Relaxed structures: Fm-3m LiF(100) on I4/mcm SrS2(112)

6 cells of LiF(100) on 1 of SrS2(112), with [011] along [11-1]; the film is strained by +2.7% and +2.6% in the plane and −1.4% along its normal. The learned potential PET-MAD placed the film on the substrate, for up to three pairs of terminations. DFT then relaxed up to 6 Å on each side of the interface, with the rest of the substrate held and the rest of the film rigid, and the same atoms of each slab alone.

The interface (54 F, 54 Li, 28 S and 14 Sr atoms), relaxed in r2SCAN+rVV10:
150
Lattice="5.7617 0 0 0 8.6307 0 0 0 50.4" pbc="T T F"
S 4.644 6.473 7.051
S 3.701 1.102 7.774
S 3.706 3.219 7.774
Sr 0.785 4.351 7.868
Sr 0.781 8.599 7.869
S 3.04 6.478 8.415
S 1.259 2.158 9.947
Sr 3.385 0.006 10.631
Sr 3.382 4.313 10.63
S 0.512 5.419 10.654
S 0.517 7.526 10.653
S 5.45 2.159 11.36
S 3.808 6.473 12.808
Sr 0.14 0 13.504
S 3.021 1.106 13.504
S 3.021 3.209 13.504
Sr 0.14 4.315 13.504
S 2.234 6.473 14.201
S 0.576 2.158 15.667
Sr 2.67 0 16.364
Sr 2.67 4.315 16.364
S 5.551 5.422 16.364
S 5.551 7.524 16.364
S 4.763 2.158 17.06
S 3.106 6.473 18.526
Sr 5.199 0 19.223
S 2.319 1.106 19.223
S 2.319 3.209 19.223
Sr 5.199 4.315 19.223
S 1.531 6.473 19.919
S 5.644 2.155 21.397
S 4.845 5.414 22.041
S 4.845 7.527 22.041
Sr 1.967 4.338 22.094
Sr 1.968 8.604 22.094
S 4.045 2.155 22.774
S 2.519 6.468 24.264
Sr 4.551 0.074 24.91
Sr 4.554 4.232 24.908
S 1.607 1.095 24.984
S 1.61 3.213 24.983
S 0.651 6.47 25.201
F 4.617 2.144 27.113
Li 0.654 0.699 27.533
Li 0.656 3.622 27.536
F 4.725 4.919 27.453
F 4.724 8.002 27.456
Li 0.664 6.477 27.583
Li 3.254 0.783 27.717
Li 3.256 3.524 27.717
Li 3.317 6.47 27.661
F 1.977 5.022 27.767
F 1.976 7.922 27.767
F 1.886 2.157 27.851
F 0.431 0.722 29.605
F 3.406 0.74 29.637
F 0.432 3.588 29.606
F 3.407 3.567 29.637
Li 1.925 5.034 29.634
Li 4.811 5.012 29.556
F 0.453 6.47 29.574
F 3.41 6.468 29.611
Li 1.92 7.908 29.634
Li 4.809 7.924 29.554
Li 1.875 2.157 29.682
Li 4.814 2.153 29.673
Li 0.466 0.703 31.59
Li 3.373 0.71 31.588
F 1.914 2.155 31.591
F 4.808 2.154 31.608
Li 0.466 3.607 31.59
Li 3.373 3.598 31.589
F 1.922 5.033 31.571
F 4.808 5.032 31.585
Li 0.463 6.469 31.568
Li 3.385 6.47 31.572
F 1.921 7.908 31.57
F 4.808 7.907 31.584
F 0.482 0.716 33.545
F 3.363 0.716 33.545
Li 1.923 2.154 33.545
Li 4.804 2.154 33.545
F 0.482 3.593 33.545
F 3.363 3.593 33.545
Li 1.923 5.031 33.545
Li 4.804 5.031 33.545
F 0.482 6.47 33.545
F 3.363 6.47 33.545
Li 1.923 7.908 33.545
Li 4.804 7.908 33.545
Li 0.482 0.716 35.5
Li 3.363 0.716 35.5
F 1.923 2.154 35.5
F 4.804 2.154 35.5
Li 0.482 3.593 35.5
Li 3.363 3.593 35.5
F 1.923 5.031 35.5
F 4.804 5.031 35.5
Li 0.482 6.47 35.5
Li 3.363 6.47 35.5
F 1.923 7.908 35.5
F 4.804 7.908 35.5
F 0.482 0.716 37.455
F 3.363 0.716 37.455
Li 1.923 2.154 37.455
Li 4.804 2.154 37.455
F 0.482 3.593 37.455
F 3.363 3.593 37.455
Li 1.923 5.031 37.455
Li 4.804 5.031 37.455
F 0.482 6.47 37.455
F 3.363 6.47 37.455
Li 1.923 7.908 37.455
Li 4.804 7.908 37.455
Li 0.482 0.716 39.41
Li 3.363 0.716 39.41
F 1.923 2.154 39.41
F 4.804 2.154 39.41
Li 0.482 3.593 39.41
Li 3.363 3.593 39.41
F 1.923 5.031 39.41
F 4.804 5.031 39.41
Li 0.482 6.47 39.41
Li 3.363 6.47 39.41
F 1.923 7.908 39.41
F 4.804 7.908 39.41
F 0.484 0.715 41.368
F 3.365 0.715 41.368
Li 1.928 2.157 41.381
Li 4.809 2.157 41.381
F 0.484 3.591 41.368
F 3.365 3.591 41.368
Li 1.928 5.034 41.381
Li 4.809 5.034 41.381
F 0.484 6.468 41.368
F 3.365 6.468 41.368
Li 1.928 7.911 41.381
Li 4.809 7.911 41.381
Li 0.483 0.714 43.287
Li 3.364 0.714 43.287
Li 0.483 3.591 43.287
Li 3.364 3.591 43.287
Li 0.483 6.468 43.287
Li 3.364 6.468 43.287
F 1.928 2.154 43.366
F 4.809 2.154 43.366
F 1.928 5.031 43.366
F 4.809 5.031 43.366
F 1.928 7.907 43.366
F 4.809 7.907 43.366

The strained slab of Fm-3m LiF(100) alone (54 F and 54 Li atoms), relaxed in r2SCAN+rVV10:
108
Lattice="5.7617 0 0 0 8.6307 0 0 0 28.8" pbc="T T F"
F 4.809 2.152 6.55
F 1.927 5.029 6.55
F 4.808 5.03 6.55
F 1.926 7.907 6.55
F 4.808 7.906 6.549
Li 0.484 0.71 6.609
Li 3.364 0.714 6.609
F 1.93 2.153 6.55
Li 0.485 3.591 6.609
Li 3.365 3.586 6.609
Li 0.483 6.466 6.609
Li 3.366 6.465 6.609
F 0.487 0.714 8.533
F 3.368 0.714 8.533
Li 1.924 2.152 8.521
Li 4.806 2.151 8.522
F 0.487 3.591 8.533
F 3.368 3.591 8.533
Li 1.924 5.03 8.521
Li 4.804 5.027 8.52
F 0.487 6.468 8.533
F 3.366 6.468 8.533
Li 1.924 7.904 8.521
Li 4.804 7.906 8.52
Li 0.482 0.715 10.49
Li 3.363 0.714 10.49
F 1.927 2.153 10.489
F 4.808 2.153 10.489
Li 0.482 3.592 10.49
Li 3.362 3.591 10.49
F 1.926 5.03 10.489
F 4.807 5.03 10.49
Li 0.481 6.469 10.49
Li 3.363 6.468 10.49
F 1.926 7.907 10.489
F 4.807 7.907 10.49
F 0.484 0.715 12.449
F 3.365 0.715 12.449
Li 1.925 2.154 12.449
Li 4.806 2.154 12.449
F 0.484 3.592 12.449
F 3.365 3.592 12.449
Li 1.925 5.031 12.449
Li 4.806 5.031 12.449
F 0.484 6.469 12.449
F 3.365 6.469 12.449
Li 1.925 7.908 12.449
Li 4.806 7.908 12.449
Li 0.484 0.715 14.404
Li 3.365 0.715 14.404
F 1.925 2.154 14.404
F 4.806 2.154 14.404
Li 0.484 3.592 14.404
Li 3.365 3.592 14.404
F 1.925 5.031 14.404
F 4.806 5.031 14.404
Li 0.484 6.469 14.404
Li 3.365 6.469 14.404
F 1.925 7.908 14.404
F 4.806 7.908 14.404
F 0.484 0.715 16.359
F 3.365 0.715 16.359
Li 1.925 2.154 16.359
Li 4.806 2.154 16.359
F 0.484 3.592 16.359
F 3.365 3.592 16.359
Li 1.925 5.031 16.359
Li 4.806 5.031 16.359
F 0.484 6.469 16.359
F 3.365 6.469 16.359
Li 1.925 7.908 16.359
Li 4.806 7.908 16.359
Li 0.484 0.715 18.314
Li 3.365 0.715 18.314
F 1.925 2.154 18.314
F 4.806 2.154 18.314
Li 0.484 3.592 18.314
Li 3.365 3.592 18.314
F 1.925 5.031 18.314
F 4.806 5.031 18.314
Li 0.484 6.469 18.314
Li 3.365 6.469 18.314
F 1.925 7.908 18.314
F 4.806 7.908 18.314
F 0.486 0.714 20.272
F 3.367 0.714 20.272
Li 1.93 2.157 20.285
Li 4.811 2.157 20.285
F 0.486 3.591 20.272
F 3.367 3.591 20.272
Li 1.93 5.034 20.285
Li 4.811 5.034 20.285
F 0.486 6.468 20.272
F 3.367 6.468 20.272
Li 1.93 7.911 20.285
Li 4.811 7.911 20.285
Li 0.485 0.714 22.192
Li 3.366 0.714 22.192
Li 0.485 3.591 22.192
Li 3.366 3.591 22.192
Li 0.485 6.468 22.192
Li 3.366 6.468 22.192
F 1.929 2.153 22.27
F 4.81 2.153 22.27
F 1.929 5.03 22.27
F 4.81 5.03 22.27
F 1.929 7.907 22.27
F 4.81 7.907 22.27
